Relaxed structures: Cu3Sn with Zn on 6 of 30 Cu sites and Bi on 2 of 10 Sn sites

The cell and atoms relaxed within their starting symmetry. The learned potential PET-MAD chose the sites of any additives.

The crystal (Bi2Cu24Sn8Zn6), relaxed in r2SCAN:
{"group": "Pm", "cell": {"a": 5.548, "b": 4.227, "c": 25.963, "beta": 96.05}, "sites": [["Bi", "1a", 0.0692, 0, 0.1355], ["Bi", "1b", 0.5226, 0.5, 0.0688], ["Cu", "1a", 0.079, 0, 0.6311], ["Cu", "1a", 0.1564, 0, 0.8185], ["Cu", "1a", 0.2424, 0, 0.0144], ["Cu", "1a", 0.351, 0, 0.2476], ["Cu", "1a", 0.4572, 0, 0.4391], ["Cu", "1a", 0.5509, 0, 0.6306], ["Cu", "1a", 0.6589, 0, 0.8162], ["Cu", "1a", 0.8669, 0, 0.7315], ["Cu", "1a", 0.8966, 0, 0.2483], ["Cu", "1a", 0.9695, 0, 0.925], ["Cu", "1a", 0.984, 0, 0.4393], ["Cu", "1b", 0.0048, 0.5, 0.0357], ["Cu", "1b", 0.0386, 0.5, 0.5707], ["Cu", "1b", 0.113, 0.5, 0.7569], ["Cu", "1b", 0.1396, 0.5, 0.276], ["Cu", "1b", 0.2351, 0.5, 0.4673], ["Cu", "1b", 0.3284, 0.5, 0.6567], ["Cu", "1b", 0.339, 0.5, 0.1894], ["Cu", "1b", 0.4383, 0.5, 0.3798], ["Cu", "1b", 0.5325, 0.5, 0.5704], ["Cu", "1b", 0.6419, 0.5, 0.7563], ["Cu", "1b", 0.7304, 0.5, 0.9514], ["Cu", "1b", 0.8552, 0.5, 0.1903], ["Cu", "1b", 0.9453, 0.5, 0.3802], ["Sn", "1a", 0.1733, 0, 0.3436], ["Sn", "1a", 0.2677, 0, 0.5343], ["Sn", "1a", 0.3613, 0, 0.7247], ["Sn", "1a", 0.4616, 0, 0.9137], ["Sn", "1b", 0.6404, 0.5, 0.2802], ["Sn", "1b", 0.7373, 0.5, 0.4729], ["Sn", "1b", 0.8308, 0.5, 0.6627], ["Sn", "1b", 0.9228, 0.5, 0.8539], ["Zn", "1a", 0.5879, 0, 0.1713], ["Zn", "1a", 0.6816, 0, 0.3592], ["Zn", "1a", 0.7763, 0, 0.5511], ["Zn", "1a", 0.7781, 0, 0.0121], ["Zn", "1b", 0.2174, 0.5, 0.9581], ["Zn", "1b", 0.4167, 0.5, 0.8352]]}
